Relaxed point defects in Li2GeSe3 (P21/c)

Each is one defect in a periodic cell, named by the atoms that it adds and removes. Nearby atoms may have rearranged, and its site needn't be the most stable one. Unless it was free, the lattice is the bulk crystal's, which may come from another functional.

One Se vacancy (Ge12Li24Se35, charge +2), loosely relaxed in r2SCAN+rVV10:
71
Lattice="-1.3519 0 -10.9169 10.0007 0 -5.7606 0 -13.8537 0" pbc="T T T"
Li 6.807 -2.413 -14.46
Se 5.763 -13.002 -14.292
Se 6.366 -5.013 -14.162
Li 8.604 -6.288 -14.072
Se 7.964 -8.854 -13.573
Li 5.78 -7.438 -13.488
Se 8.671 -0.826 -13.536
Li 7.519 -11.455 -13.226
Ge 3.288 -2.375 -12.934
Se 2.887 -11.549 -12.402
Se 2.852 -4.686 -12.402
Ge 2.588 -9.211 -11.955
Li 5.428 -4.533 -11.723
Li 7.21 -0.649 -11.483
Se 4.356 -7.854 -11.448
Se 4.944 -1.92 -11.33
Li -0.004 -0.843 -11.226
Li 4.41 -13.227 -11.073
Se 6.757 -12.028 -10.759
Se 7.209 -6.061 -10.642
Li 6.105 -9.468 -10.418
Se 0.032 -6.08 -10.423
Ge 8.948 -4.57 -10.38
Li -1.195 -8.81 -10.202
Ge 1.864 -4.681 -10.18
Se 8.472 -2.243 -9.864
Se 1.338 -9.23 -9.763
Se 8.696 -9.17 -9.762
Se 1.417 -2.361 -9.655
Ge 8.422 -11.496 -9.173
Se 2.887 -13.057 -8.922
Li 4.013 -2.499 -8.915
Ge 1.662 -11.234 -8.629
Li 5.768 -6.493 -8.571
Se 3.509 -5.094 -8.574
Li 2.817 -7.547 -8.203
Se 5.045 -9.068 -8
Li 5.107 -11.785 -7.656
Ge 7.498 -2.332 -7.654
Se 5.712 -0.832 -7.748
Ge 0.38 -2.336 -7.45
Se 7.003 -4.603 -7.118
Se -0.088 -4.614 -6.856
Se 0.226 -11.491 -6.806
Se 7.755 -11.448 -6.829
Ge 6.793 -9.274 -6.446
Se 8.371 -7.6 -6.33
Li 9.559 -4.499 -6.333
Ge -0.344 -9.15 -6.218
Li 2.504 -4.55 -6.208
Se 1.451 -7.741 -6.078
Se 9.053 -1.857 -5.967
Li 7.319 -13.839 -5.758
Se 2.008 -1.936 -5.81
Li 4.184 -0.679 -5.703
Li 1.413 -13.35 -5.328
Se 3.75 -11.923 -5.314
Li 3.534 -8.996 -5.117
Se 4.297 -6.077 -5.131
Ge 6.068 -4.627 -4.864
Se 5.566 -2.34 -4.27
Se 5.973 -9.258 -4.163
Ge 5.371 -11.533 -3.653
Li 1.063 -2.35 -3.407
Se 0.226 -12.906 -3.163
Li 2.142 -11.267 -3.094
Li 2.834 -6.174 -3.108
Se 0.575 -4.952 -2.979
Se 2.361 -8.691 -2.666
Li 0.026 -7.466 -2.52
Se 2.906 -0.877 -2.267

One Se vacancy (Ge12Li24Se35, charge -2), relaxed in r2SCAN+rVV10:
71
Lattice="-1.3519 0 -10.9169 10.0007 0 -5.7606 0 -13.8537 0" pbc="T T T"
Li 6.838 -2.24 -14.556
Se 5.883 -12.968 -14.37
Se 6.42 -4.998 -14.155
Li 8.723 -6.496 -14.129
Li 6.034 -7.672 -13.658
Se 8.317 -8.921 -13.505
Se 8.735 -0.709 -13.403
Li 7.414 -11.262 -13.201
Ge 3.242 -2.339 -12.992
Se 2.72 -4.661 -12.526
Se 3.12 -11.602 -12.31
Li 5.285 -4.651 -11.81
Ge 2.66 -9.275 -11.748
Se 4.479 -7.84 -11.641
Li 7.11 -0.539 -11.444
Se 4.86 -1.928 -11.345
Li 0.087 -0.486 -11.219
Se -0.457 -11.912 -10.841
Se 6.616 -11.908 -10.83
Se 7.081 -6.002 -10.571
Li 4.349 -13.259 -10.533
Se -0.026 -6.044 -10.502
Li 6.243 -9.246 -10.426
Ge 8.857 -4.562 -10.381
Ge 1.782 -4.645 -10.27
Li -0.849 -9.33 -10.186
Se 8.458 -2.231 -9.864
Se 8.717 -9.126 -9.705
Se 1.246 -2.338 -9.727
Se 1.757 -9.31 -9.548
Ge 8.356 -11.429 -9.296
Li 3.757 -2.261 -8.933
Ge 0.795 -11.564 -8.737
Se 2.766 -13.06 -8.557
Se 3.382 -5.036 -8.611
Li 5.684 -6.298 -8.476
Se 5.202 -8.849 -8.029
Li 2.89 -7.586 -7.981
Se 5.652 -0.877 -7.889
Li 4.616 -11.457 -7.678
Ge 7.468 -2.268 -7.629
Ge 0.378 -2.336 -7.45
Se 7.282 -11.629 -7.094
Se 7.087 -4.586 -7.064
Se -0.272 -4.588 -6.902
Ge 6.888 -9.319 -6.464
Li 9.631 -4.44 -6.399
Li 2.276 -4.858 -6.231
Li 1.244 -13.207 -6.102
Ge 0.081 -9.644 -6.098
Se 8.613 -7.828 -6.111
Se 9.148 -1.807 -6.052
Se 1.577 -7.678 -5.875
Li 4.18 -0.577 -5.864
Se 2.033 -2.017 -5.842
Li 8.705 -13.087 -5.499
Se 3.76 -11.963 -5.247
Se 4.362 -6.034 -5.203
Li 3.361 -9.236 -4.913
Ge 6.101 -4.575 -4.826
Se 5.612 -2.264 -4.295
Se 5.928 -9.277 -4.215
Se 0.176 -12.846 -3.661
Ge 5.408 -11.56 -3.634
Li 1.012 -2.336 -3.457
Li 2.645 -6.487 -3.446
Se 0.555 -4.987 -3.061
Se 2.38 -8.854 -2.483
Li 0.079 -7.589 -2.372
Se 2.824 -0.901 -2.361
Li 1.921 -11.502 -2.265

One Se vacancy (Ge12Li24Se35, charge +1, atomic moments summing to 0.6 μB), relaxed in r2SCAN+rVV10:
71
Lattice="-1.3519 0 -10.9169 10.0007 0 -5.7606 0 -13.8537 0" pbc="T T T"
Li 8.357 -9.459 -15.885
Se 5.975 -12.916 -14.409
Li 6.853 -2.336 -14.438
Li 8.525 -6.394 -14.245
Se 6.369 -4.964 -14.088
Se 7.835 -8.81 -13.448
Se 8.686 -0.843 -13.344
Li 5.656 -7.337 -13.223
Li 7.456 -11.368 -13.054
Ge 3.298 -2.294 -12.931
Se 3.041 -11.63 -12.493
Se 2.901 -4.61 -12.384
Ge 2.419 -9.375 -11.997
Li 5.461 -4.351 -11.673
Se 4.056 -7.921 -11.263
Se 4.912 -1.792 -11.296
Li 7.23 -0.557 -11.29
Li 0.04 -0.667 -11.174
Li 4.358 -13.159 -10.818
Se 6.704 -11.901 -10.569
Se 7.04 -6.018 -10.551
Li 6.173 -9.268 -10.392
Se 0.144 -6.052 -10.443
Ge 8.891 -4.654 -10.373
Se 0.89 -9.771 -10.179
Ge 1.877 -4.532 -10.184
Se 8.8 -9.067 -9.78
Se 8.518 -2.316 -9.827
Se 1.371 -2.257 -9.595
Ge 8.527 -11.378 -9.158
Li 2.11 -7.463 -9.133
Se 2.89 -12.98 -8.784
Li 3.979 -2.394 -8.835
Se 3.442 -5.037 -8.539
Li 5.626 -6.406 -8.417
Ge 2.027 -10.871 -8.318
Se 5.158 -8.995 -7.937
Li 5.178 -11.775 -7.816
Se 5.837 -0.811 -7.751
Ge 7.575 -2.351 -7.601
Ge 0.374 -2.385 -7.37
Se 7.022 -4.602 -7.045
Se 0.128 -11.476 -6.909
Se -0.183 -4.685 -6.867
Se 7.968 -11.318 -6.785
Se 1.569 -7.889 -6.532
Ge 6.877 -9.188 -6.392
Li 9.58 -4.606 -6.357
Ge -0.314 -9.198 -6.279
Se 8.541 -7.602 -6.191
Li 2.39 -4.746 -6.18
Li 7.507 -13.742 -5.868
Se 9.17 -1.894 -5.944
Se 2.044 -2.036 -5.772
Li 4.201 -0.681 -5.796
Li 1.279 -13.39 -5.522
Se 3.889 -11.978 -5.371
Li 3.595 -9.069 -5.377
Se 4.338 -6.043 -5.081
Ge 6.078 -4.569 -4.795
Se 5.62 -2.259 -4.248
Se 5.969 -9.205 -4.133
Ge 5.503 -11.531 -3.724
Li 1.111 -2.513 -3.383
Se 0.241 -12.91 -3.249
Li 2.275 -11.405 -3.219
Li 2.914 -6.249 -3.032
Se 0.558 -5.101 -3.025
Se 2.381 -8.801 -2.865
Li 0.165 -7.6 -2.358
Se 2.828 -0.928 -2.287

One Se vacancy (Ge12Li24Se35, charge -1, atomic moments summing to 0.7 μB), relaxed in r2SCAN+rVV10:
71
Lattice="-1.3519 0 -10.9169 10.0007 0 -5.7606 0 -13.8537 0" pbc="T T T"
Li 6.862 -2.256 -14.561
Se 5.844 -13.011 -14.332
Li 8.587 -6.405 -14.247
Se 6.363 -5.003 -14.144
Li 5.937 -7.609 -13.667
Se 8.22 -8.881 -13.616
Se 8.753 -0.725 -13.38
Li 7.288 -11.222 -13.241
Ge 3.238 -2.323 -12.972
Se 2.736 -4.646 -12.501
Se 3.115 -11.586 -12.277
Ge 2.671 -9.252 -11.798
Li 5.281 -4.636 -11.767
Se 4.484 -7.829 -11.638
Li 7.077 -0.586 -11.471
Se 4.841 -1.925 -11.309
Li 0.113 -0.45 -11.129
Se 6.622 -11.963 -10.829
Se -0.475 -11.842 -10.631
Se 7.082 -6.023 -10.573
Li 6.273 -9.26 -10.457
Se -0.055 -6 -10.541
Li 4.342 -13.278 -10.446
Ge 8.85 -4.568 -10.407
Li -0.863 -9.221 -10.277
Ge 1.773 -4.641 -10.261
Se 8.431 -2.235 -9.871
Se 8.8 -9.234 -9.842
Se 1.299 -2.326 -9.688
Se 1.735 -9.156 -9.599
Ge 8.369 -11.503 -9.312
Li 3.839 -2.455 -8.89
Ge 0.921 -11.326 -8.704
Se 3.378 -5.078 -8.613
Se 2.679 -12.931 -8.459
Li 5.73 -6.324 -8.454
Se 5.227 -8.902 -8.066
Li 2.976 -7.594 -7.997
Se 5.61 -0.876 -7.867
Li 4.707 -11.508 -7.61
Ge 7.455 -2.24 -7.633
Ge 0.379 -2.37 -7.438
Se 7.358 -11.631 -7.078
Se 7.086 -4.556 -7.059
Se -0.268 -4.629 -6.922
Ge 6.9 -9.33 -6.483
Li 9.662 -4.38 -6.483
Ge -0.016 -9.626 -6.349
Se 8.597 -7.792 -6.236
Li 2.302 -4.783 -6.215
Se 9.139 -1.767 -6.062
Li 1.248 -13.354 -5.989
Se 1.562 -7.856 -5.981
Se 2.057 -2.067 -5.838
Li 4.225 -0.625 -5.766
Li 8.692 -13.098 -5.425
Se 3.757 -11.995 -5.236
Se 4.345 -6.056 -5.217
Li 3.365 -9.321 -4.918
Ge 6.069 -4.571 -4.837
Se 5.616 -2.265 -4.273
Se 5.944 -9.302 -4.229
Se 0.218 -12.882 -3.582
Ge 5.391 -11.584 -3.622
Li 0.996 -2.305 -3.452
Li 2.776 -6.412 -3.29
Se 0.57 -4.996 -3.115
Se 2.384 -8.852 -2.519
Li 0.062 -7.583 -2.521
Se 2.812 -0.889 -2.316
Li 1.907 -11.488 -2.171

One Li vacancy (Ge12Li23Se36, charge -1), loosely relaxed in r2SCAN+rVV10:
71
Lattice="-1.3519 0 -10.9169 10.0007 0 -5.7606 0 -13.8537 0" pbc="T T T"
Li 6.783 -2.346 -14.547
Se 5.863 -12.947 -14.333
Li 8.567 -6.372 -14.247
Se 6.329 -5.002 -14.19
Se 8.103 -8.896 -13.647
Li 5.854 -7.55 -13.594
Se 8.624 -0.878 -13.463
Li 7.782 -11.588 -13.202
Ge 3.257 -2.32 -12.987
Se 2.803 -4.638 -12.467
Se 3.114 -11.538 -12.343
Ge 2.62 -9.249 -11.809
Li 5.367 -4.539 -11.781
Se 4.394 -7.799 -11.563
Se 4.908 -1.922 -11.366
Li 7.188 -0.585 -11.418
Li 0.047 -0.594 -11.192
Se 6.646 -11.947 -10.866
Li 4.4 -13.232 -10.831
Se -0.444 -11.933 -10.672
Se 7.134 -6.033 -10.644
Li 6.141 -9.36 -10.463
Se 0.015 -6.037 -10.51
Ge 8.906 -4.576 -10.434
Li -0.917 -9.327 -10.298
Ge 1.806 -4.617 -10.244
Se 8.469 -2.259 -9.869
Se 8.701 -9.207 -9.795
Se 1.331 -2.318 -9.688
Se 1.648 -9.208 -9.582
Ge 8.31 -11.549 -9.25
Ge 1.176 -11.522 -9.008
Li 3.878 -2.378 -8.924
Se 2.953 -12.982 -8.809
Li 5.704 -6.33 -8.598
Se 3.426 -5.06 -8.616
Se 5.188 -8.848 -8.059
Li 2.927 -7.561 -8.014
Se 5.681 -0.86 -7.844
Li 4.653 -11.486 -7.553
Ge 7.472 -2.278 -7.635
Ge 0.386 -2.348 -7.43
Se 7.019 -4.593 -7.095
Se 7.285 -11.565 -7.012
Se -0.214 -4.642 -6.937
Se 0.391 -11.563 -6.712
Ge 6.846 -9.257 -6.45
Li 9.596 -4.492 -6.433
Li 2.378 -4.666 -6.254
Ge -0.26 -9.296 -6.245
Se 8.627 -7.812 -6.231
Se 1.483 -7.792 -5.969
Se 9.115 -1.863 -6.019
Se 2.096 -2.114 -5.883
Li 4.042 -0.511 -5.839
Li 8.632 -13.188 -5.466
Se 3.691 -11.926 -5.147
Se 4.282 -6.051 -5.143
Li 3.271 -9.336 -4.888
Ge 6.018 -4.566 -4.871
Se 5.544 -2.264 -4.323
Se 5.882 -9.186 -4.219
Ge 5.437 -11.502 -3.672
Li 1.063 -2.288 -3.528
Se 0.103 -12.933 -3.417
Li 2.822 -6.306 -3.107
Se 0.558 -4.994 -3.066
Se 2.325 -8.811 -2.503
Li 0.036 -7.53 -2.542
Li 1.949 -11.54 -2.299
Se 2.839 -0.876 -2.304

One interstitial Se atom (Ge12Li24Se37, charge -2), loosely relaxed in r2SCAN+rVV10:
73
Lattice="-1.3519 0 -10.9169 10.0007 0 -5.7606 0 -13.8537 0" pbc="T T T"
Li 6.908 -2.629 -14.637
Se 5.528 -12.92 -14.324
Se 6.223 -5.215 -14.175
Li 8.665 -6.423 -14.009
Se 7.913 -0.467 -13.767
Se 8.029 -8.994 -13.512
Li 5.787 -7.658 -13.501
Li 7.631 -11.759 -13.229
Se 8.931 -2.884 -13.118
Ge 3.294 -2.311 -13.043
Se 2.768 -4.605 -12.491
Se 2.866 -11.502 -12.403
Li 5.34 -4.558 -11.758
Ge 2.513 -9.235 -11.748
Se 4.307 -7.825 -11.477
Li 7.108 -0.623 -11.464
Se 4.914 -1.935 -11.391
Li 0.029 -0.641 -11.419
Li 4.322 -13.24 -11.183
Se 6.595 -11.926 -10.818
Se -0.486 -12.028 -10.62
Se 7.068 -6.143 -10.639
Li 6.324 -9.174 -10.492
Ge 8.965 -4.83 -10.367
Se 0.092 -6.024 -10.342
Ge 1.774 -4.434 -10.243
Li -1.05 -9.493 -10.138
Se 8.421 -2.473 -9.97
Se 1.474 -2.111 -9.903
Se 8.86 -9.352 -9.708
Se 1.508 -9.242 -9.528
Ge 8.212 -11.614 -9.166
Se 3.137 -12.855 -8.968
Ge 1.199 -11.611 -9.029
Li 3.905 -2.226 -8.952
Se 3.47 -4.917 -8.684
Li 5.653 -6.259 -8.62
Se 5.256 -8.774 -8.098
Li 2.897 -7.468 -8.095
Se 5.855 -0.882 -7.86
Li 4.725 -11.344 -7.695
Ge 7.57 -2.418 -7.695
Ge 0.669 -1.159 -7.68
Se 6.977 -4.704 -7.064
Se 7.271 -11.584 -6.905
Se 0.238 -11.747 -6.778
Se 0.114 -5.003 -6.664
Ge 6.83 -9.24 -6.423
Li 2.571 -4.28 -6.378
Ge -0.25 -9.446 -6.215
Li 9.499 -4.707 -6.248
Se 8.672 -7.893 -6.123
Se 9.245 -2.066 -6.1
Se 1.478 -7.94 -6.022
Se 2.266 -1.866 -5.873
Li 4.405 -0.527 -5.754
Se 3.557 -11.76 -5.4
Li 8.606 -13.509 -5.228
Se 4.083 -5.946 -5.156
Li 1.665 -13.377 -5.036
Ge 5.958 -4.641 -4.864
Li 3.253 -9.216 -4.828
Se 5.715 -2.305 -4.315
Se 5.777 -9.087 -4.24
Ge 5.183 -11.398 -3.744
Li 1.087 -2.398 -3.612
Se -0.014 -13.077 -3.153
Li 2.752 -6.236 -3.055
Se 0.479 -5.1 -2.846
Se 2.266 -8.742 -2.471
Se 2.925 -0.799 -2.465
Li 0.029 -7.571 -2.401
Li 1.673 -11.36 -2.106

One interstitial Se atom (Ge12Li24Se37, charge -1, atomic moments summing to 0.6 μB), relaxed in r2SCAN+rVV10:
73
Lattice="-1.3519 0 -10.9169 10.0007 0 -5.7606 0 -13.8537 0" pbc="T T T"
Li 6.853 -2.508 -14.62
Se 5.615 -12.924 -14.311
Se 6.199 -5.195 -14.2
Li 8.576 -6.441 -14.128
Se 8.222 -0.382 -13.731
Se 8.035 -8.95 -13.503
Li 5.787 -7.623 -13.465
Li 7.654 -11.679 -13.201
Se 8.917 -3.177 -13.175
Ge 3.286 -2.321 -13.095
Se 2.788 -4.613 -12.51
Se 2.929 -11.534 -12.352
Ge 2.535 -9.241 -11.761
Li 5.349 -4.544 -11.762
Se 4.308 -7.816 -11.459
Se 4.951 -1.91 -11.489
Li 7.186 -0.584 -11.464
Li 0.014 -0.59 -11.433
Li 4.355 -13.244 -11.026
Se 6.605 -11.913 -10.802
Se -0.482 -11.964 -10.645
Se 7.022 -6.159 -10.617
Li 6.297 -9.17 -10.45
Se 0.101 -6.017 -10.369
Ge 8.934 -4.888 -10.314
Ge 1.783 -4.438 -10.273
Li -1.069 -9.457 -10.152
Se 8.412 -2.513 -9.965
Se 1.498 -2.085 -9.895
Se 8.841 -9.304 -9.681
Se 1.5 -9.198 -9.552
Ge 8.234 -11.585 -9.159
Li 3.988 -2.303 -9.087
Ge 1.172 -11.537 -9.024
Se 3.02 -12.899 -8.884
Se 3.461 -4.9 -8.688
Li 5.629 -6.285 -8.582
Li 2.88 -7.448 -8.105
Se 5.216 -8.803 -8.049
Se 5.812 -0.892 -7.921
Li 4.745 -11.399 -7.71
Ge 7.539 -2.406 -7.696
Ge 0.524 -1.421 -7.698
Se 6.983 -4.694 -7.08
Se 7.293 -11.586 -6.905
Se 0.266 -11.627 -6.753
Se 0.064 -5.159 -6.665
Ge 6.837 -9.252 -6.414
Li 2.541 -4.266 -6.392
Ge -0.262 -9.357 -6.181
Li 9.482 -4.68 -6.213
Se 8.646 -7.857 -6.118
Se 9.198 -2.006 -6.089
Se 1.52 -7.912 -5.985
Se 2.077 -1.824 -5.854
Li 4.32 -0.538 -5.853
Se 3.647 -11.815 -5.359
Li 8.68 -13.399 -5.221
Se 4.067 -5.946 -5.19
Li 1.606 -13.28 -5.069
Li 3.343 -9.224 -4.875
Ge 5.943 -4.647 -4.894
Se 5.664 -2.305 -4.383
Se 5.847 -9.153 -4.195
Ge 5.24 -11.446 -3.681
Li 0.999 -2.408 -3.516
Se -0.005 -13.063 -3.157
Li 2.765 -6.261 -3.073
Se 0.48 -5.128 -2.824
Se 2.314 -8.783 -2.512
Se 2.889 -0.843 -2.49
Li 0.086 -7.609 -2.346
Li 1.733 -11.378 -2.135

One interstitial Li atom (Ge12Li25Se36, charge +1), loosely relaxed in r2SCAN+rVV10:
73
Lattice="-1.3519 0 -10.9169 10.0007 0 -5.7606 0 -13.8537 0" pbc="T T T"
Li 6.718 -2.367 -14.552
Se 5.882 -12.96 -14.42
Se 6.264 -5.029 -14.232
Li 8.577 -6.175 -14.003
Se 8.103 -8.771 -13.672
Se 8.629 -0.842 -13.584
Li 5.871 -7.51 -13.519
Li 7.594 -11.424 -13.292
Ge 3.213 -2.316 -12.999
Se 2.747 -4.62 -12.424
Se 3.363 -11.479 -12.197
Li 5.337 -4.608 -11.813
Ge 2.665 -9.22 -11.685
Li 7.094 -0.598 -11.657
Se 4.422 -7.728 -11.497
Se 4.936 -1.963 -11.457
Li 0.024 -0.688 -11.047
Se 6.592 -12.042 -10.9
Se -0.313 -11.941 -10.773
Se 7.286 -6.029 -10.745
Li 4.51 -13.469 -10.425
Li 5.961 -9.464 -10.389
Se -0.057 -5.948 -10.386
Ge 8.95 -4.46 -10.421
Ge 1.799 -4.591 -10.173
Li -0.51 -8.502 -10.026
Se 8.363 -2.187 -9.904
Se 8.538 -9.271 -9.814
Se 1.459 -2.264 -9.626
Se 1.833 -9.187 -9.391
Ge 8.147 -11.592 -9.247
Ge 1.157 -11.471 -9.014
Li 4.017 -2.492 -9.046
Li 5.629 -6.366 -8.887
Se 2.882 -12.952 -8.61
Se 3.453 -5.009 -8.57
Se 5.185 -8.771 -7.963
Se 5.622 -0.876 -7.886
Ge 7.412 -2.318 -7.662
Li 4.522 -11.317 -7.482
Li 3.124 -7.284 -7.442
Ge 0.405 -2.24 -7.429
Se 6.92 -4.65 -7.154
Se 7.153 -11.596 -7.008
Se -0.021 -4.54 -6.856
Se 0.107 -11.546 -6.802
Ge 6.887 -9.251 -6.43
Se 8.826 -7.987 -6.409
Li 9.46 -4.535 -6.355
Ge -0.361 -9.262 -6.223
Li 2.522 -4.329 -6.139
Se 9.045 -1.9 -6.042
Li 4.19 -0.506 -5.843
Se 1.338 -7.777 -5.731
Se 1.938 -1.772 -5.722
Li 8.687 -13.162 -5.592
Li 1.392 -13.17 -5.225
Se 4.143 -6.026 -5.069
Se 3.69 -11.86 -5.03
Ge 5.96 -4.599 -4.915
Li 3.309 -9.226 -4.753
Se 5.483 -2.297 -4.332
Se 5.946 -9.146 -4.185
Ge 5.503 -11.454 -3.584
Li 0.897 -2.224 -3.344
Se 0.041 -12.835 -3.108
Li -0.152 -7.313 -2.98
Li 2.738 -6.251 -2.965
Se 0.541 -4.841 -2.98
Se 2.342 -8.816 -2.357
Li 2.447 -12.042 -2.272
Se 2.773 -0.869 -2.228
Li 0.181 -10.151 -1.607

One interstitial Ge atom (Ge13Li24Se36, charge +4), loosely relaxed in r2SCAN+rVV10:
73
Lattice="-1.3519 0 -10.9169 10.0007 0 -5.7606 0 -13.8537 0" pbc="T T T"
Se 5.746 -13.115 -14.605
Li 6.601 -2.356 -14.499
Se 6.17 -5.013 -14.206
Se 8.313 -8.821 -14.02
Li 5.684 -7.415 -13.63
Li 8.368 -5.942 -13.547
Se 8.509 -0.941 -13.425
Li 7.714 -12.211 -13.302
Ge 3.193 -2.251 -12.998
Se 3.297 -11.51 -12.358
Se 2.732 -4.564 -12.348
Ge 2.662 -9.248 -11.954
Li 5.395 -4.414 -11.749
Se 4.306 -7.701 -11.543
Se 4.908 -1.854 -11.46
Li 7.173 -0.63 -11.296
Li -0.07 -0.878 -11.161
Se 7.343 -6.087 -10.976
Se 6.6 -11.913 -10.941
Li 4.427 -13.288 -10.75
Se -0.406 -12.174 -10.752
Li 5.971 -9.39 -10.424
Ge 9.023 -4.591 -10.381
Se 0.18 -6.071 -10.202
Ge 2.038 -4.464 -10.056
Se 8.659 -9.207 -9.875
Se 8.391 -2.367 -9.824
Se 1.376 -2.236 -9.571
Se 2.107 -9.533 -9.482
Ge 8.186 -11.552 -9.264
Li 5.74 -6.368 -9.08
Ge 1.094 -11.783 -9.047
Li 3.999 -2.111 -9.011
Ge 0.482 -7.912 -8.761
Se 2.996 -13.009 -8.705
Se 3.763 -4.785 -8.56
Se 5.224 -8.65 -7.989
Se 5.883 -0.762 -7.854
Li 4.589 -11.258 -7.569
Ge 7.454 -2.429 -7.584
Ge 0.411 -2.178 -7.316
Li 3.69 -6.894 -7.153
Se 6.752 -4.719 -7.137
Se 7.225 -11.446 -7.035
Se 0.151 -11.717 -6.771
Se 0.172 -4.504 -6.767
Ge 6.906 -9.14 -6.443
Se 1.181 -7.696 -6.445
Ge -0.437 -9.486 -6.282
Li 9.16 -4.896 -6.252
Se 8.815 -7.852 -6.207
Li 2.721 -4.128 -6.084
Li 8.464 -13.445 -5.862
Se 9.091 -2.179 -5.946
Li 4.262 -0.393 -5.925
Se 2.005 -1.684 -5.698
Se 3.632 -11.745 -5.183
Li 1.489 -13.19 -5.014
Se 4.012 -6.023 -4.874
Ge 5.866 -4.616 -4.882
Li 3.473 -9.14 -4.768
Se 5.397 -2.325 -4.364
Se 6.019 -9.204 -4.188
Ge 5.463 -11.524 -3.741
Li 0.963 -2.347 -3.336
Se -0.081 -12.987 -3.071
Se 0.506 -5.024 -2.86
Li -0.136 -7.425 -2.679
Li 2.731 -6.303 -2.731
Se 2.173 -8.922 -2.434
Se 2.748 -0.833 -2.265
Li 2.23 -11.972 -2.24
Li 0.235 -9.945 -0.819

One interstitial Ge atom (Ge13Li24Se36, charge +2), relaxed in r2SCAN+rVV10:
73
Lattice="-1.3519 0 -10.9169 10.0007 0 -5.7606 0 -13.8537 0" pbc="T T T"
Li 6.68 -2.377 -14.605
Se 5.821 -13.116 -14.487
Li 8.428 -5.776 -14.283
Se 6.154 -4.992 -14.236
Se 8.626 -8.457 -13.883
Li 5.989 -7.529 -13.637
Se 8.554 -0.93 -13.52
Li 7.774 -12.16 -13.215
Ge 3.201 -2.267 -13.039
Se 2.73 -4.586 -12.481
Se 3.263 -11.569 -12.279
Ge 2.739 -9.272 -11.8
Li 5.313 -4.523 -11.813
Se 4.475 -7.773 -11.592
Li 7.1 -0.707 -11.475
Se 4.876 -1.935 -11.439
Li -0.008 -0.672 -11.148
Se 6.62 -12.071 -10.901
Li -0.666 -9.376 -10.95
Se 7.208 -6.074 -10.872
Se -0.444 -11.957 -10.678
Li 4.433 -13.373 -10.589
Se 0.017 -5.982 -10.554
Li 5.902 -9.567 -10.409
Ge 8.9 -4.584 -10.44
Ge 1.836 -4.482 -10.255
Se 8.462 -9.235 -9.884
Se 8.385 -2.303 -9.903
Se 1.425 -2.212 -9.644
Se 2.069 -9.398 -9.432
Ge 8.207 -11.58 -9.249
Li 5.519 -6.501 -9.099
Ge 1.121 -11.606 -8.998
Li 4.003 -2.408 -9.007
Se 2.879 -13.041 -8.64
Se 3.445 -5.014 -8.63
Ge 0.86 -7.249 -8.454
Se 5.173 -8.794 -7.955
Se 5.719 -0.827 -7.916
Ge 7.418 -2.364 -7.671
Li 4.578 -11.373 -7.53
Ge 0.413 -2.25 -7.416
Se 6.746 -4.655 -7.237
Li 3.469 -7.186 -7.106
Se 7.201 -11.558 -7.031
Se -0.02 -4.58 -6.887
Se 0.155 -11.573 -6.75
Li 9.224 -4.757 -6.485
Ge 6.907 -9.236 -6.444
Se 8.71 -7.81 -6.281
Ge -0.276 -9.304 -6.159
Li 2.514 -4.352 -6.141
Se 9.092 -2.057 -6.068
Li 4.202 -0.521 -5.914
Li 8.571 -13.3 -5.692
Se 1.962 -1.833 -5.723
Se 1.498 -7.932 -5.598
Li 1.473 -13.236 -5.132
Se 3.711 -11.892 -5.128
Se 4.101 -6.004 -4.982
Ge 5.905 -4.558 -4.97
Li 3.386 -9.369 -4.642
Se 5.462 -2.268 -4.381
Se 6.03 -9.256 -4.167
Ge 5.493 -11.561 -3.637
Li 0.903 -2.336 -3.298
Se 0 -12.965 -3.143
Se 0.468 -5.015 -2.999
Li 2.702 -6.335 -2.893
Li -0.162 -7.523 -2.782
Se 2.274 -8.894 -2.29
Se 2.766 -0.834 -2.298
Li 2.099 -11.723 -2.18

One interstitial Ge atom (Ge13Li24Se36, charge +3, atomic moments summing to 0.7 μB), loosely relaxed in r2SCAN+rVV10:
73
Lattice="-1.3519 0 -10.9169 10.0007 0 -5.7606 0 -13.8537 0" pbc="T T T"
Li 6.662 -2.369 -14.593
Se 5.77 -13.123 -14.465
Se 6.152 -4.993 -14.264
Li 8.429 -5.766 -14.152
Se 8.573 -8.529 -13.914
Li 5.949 -7.497 -13.662
Se 8.557 -0.928 -13.526
Li 7.754 -12.177 -13.225
Ge 3.206 -2.264 -13.03
Se 2.711 -4.59 -12.468
Se 3.243 -11.525 -12.28
Ge 2.72 -9.223 -11.857
Li 5.328 -4.53 -11.848
Se 4.457 -7.743 -11.595
Li 7.105 -0.708 -11.471
Se 4.889 -1.96 -11.432
Li -0.755 -9.456 -11.06
Li -0.006 -0.701 -11.141
Se 6.624 -12.046 -10.898
Se 7.236 -6.079 -10.911
Se -0.45 -11.972 -10.68
Li 4.44 -13.386 -10.613
Li 5.94 -9.542 -10.442
Se 0.056 -6.028 -10.447
Ge 8.91 -4.579 -10.422
Ge 1.871 -4.484 -10.229
Se 8.54 -9.243 -9.85
Se 8.4 -2.301 -9.899
Se 1.452 -2.218 -9.626
Se 2.097 -9.394 -9.429
Ge 8.206 -11.605 -9.229
Li 5.544 -6.486 -9.141
Ge 1.1 -11.624 -8.997
Li 4.041 -2.424 -8.975
Se 2.893 -13.008 -8.661
Se 3.417 -5.085 -8.594
Ge 0.806 -7.431 -8.489
Se 5.23 -8.796 -7.991
Se 5.74 -0.799 -7.914
Ge 7.431 -2.348 -7.668
Li 4.62 -11.379 -7.53
Ge 0.417 -2.235 -7.397
Se 6.727 -4.638 -7.259
Li 3.578 -7.194 -7.138
Se 7.233 -11.551 -7.001
Se 0.021 -4.559 -6.841
Se 0.152 -11.611 -6.738
Ge 6.91 -9.237 -6.423
Li 9.173 -4.776 -6.43
Ge -0.339 -9.364 -6.179
Se 8.694 -7.785 -6.225
Li 2.542 -4.304 -6.118
Se 9.093 -2.074 -6.048
Li 4.222 -0.479 -5.909
Se 1.424 -7.839 -5.832
Li 8.555 -13.335 -5.654
Se 1.982 -1.801 -5.727
Li 1.491 -13.241 -5.087
Se 3.678 -11.842 -5.139
Se 4.095 -6.023 -5.002
Ge 5.896 -4.56 -4.991
Li 3.404 -9.292 -4.701
Se 5.444 -2.28 -4.383
Se 6.022 -9.244 -4.155
Ge 5.464 -11.551 -3.647
Li 0.925 -2.319 -3.298
Se -0.007 -12.991 -3.121
Se 0.471 -5.013 -2.963
Li 2.695 -6.308 -2.916
Li -0.196 -7.469 -2.699
Se 2.225 -8.874 -2.335
Se 2.786 -0.813 -2.281
Li 2.098 -11.744 -2.19
